Relaxed structures from a DFT study of 4H-SiC (P63mc) with As on 6.25% of the C sites (3.0×10²¹ cm⁻³); periodic array of neutral dopants, site beside 4 Si (hexagonal), at the undoped r2SCAN lattice

They can include metastable forms, forms that only their symmetry keeps from distorting, and reference structures, such as a clean host or a free molecule. Many lattices were held, and may come from another functional.

A doped cell (Si16C15As), relaxed in r2SCAN on the undoped crystal's lattice:
{"group": "P3m1", "cell": {"a": 6.156, "c": 10.077}, "sites": [["As", "1c", "2/3", "1/3", 0.4432], ["C", "1a", 0, 0, 0.1861], ["C", "1a", 0, 0, 0.6863], ["C", "1b", "1/3", "2/3", 0.9382], ["C", "3d", 0.0024, 0.5012, 0.6953], ["C", "3d", 0.0049, 0.5024, 0.1815], ["C", "3d", 0.1637, 0.3274, 0.4347], ["C", "3d", 0.3322, 0.1661, 0.9378], ["Si", "1a", 0, 0, 0.4989], ["Si", "1a", 0, 0, 0.9996], ["Si", "1b", "1/3", "2/3", 0.7547], ["Si", "1c", "2/3", "1/3", 0.2248], ["Si", "3d", 0.003, 0.5015, 0.9964], ["Si", "3d", 0.0555, 0.5277, 0.5135], ["Si", "3d", 0.1665, 0.333, 0.2479], ["Si", "3d", 0.333, 0.1665, 0.7511]]}

A doped cell (Si16C15As), relaxed in r2SCAN on the undoped crystal's lattice:
{"group": "P3m1", "cell": {"a": 6.156, "c": 10.077}, "sites": [["As", "1a", 0, 0, 0.1887], ["C", "1a", 0, 0, 0.687], ["C", "1b", "1/3", "2/3", 0.9381], ["C", "1c", "2/3", "1/3", 0.4387], ["C", "3d", 0.0003, 0.5002, 0.6876], ["C", "3d", 0.1687, 0.3375, 0.444], ["C", "3d", 0.3385, 0.1692, 0.9319], ["C", "3d", 0.5037, 0.0075, 0.1845], ["Si", "1a", 0, 0, 0.4996], ["Si", "1a", 0, 0, 0.9711], ["Si", "1b", "1/3", "2/3", 0.7504], ["Si", "1c", "2/3", "1/3", 0.25], ["Si", "3d", 0.1937, 0.3874, 0.2611], ["Si", "3d", 0.3362, 0.1681, 0.7467], ["Si", "3d", 0.5004, 0.0007, 0.5034], ["Si", "3d", 0.5006, 0.0012, 0.9987]]}
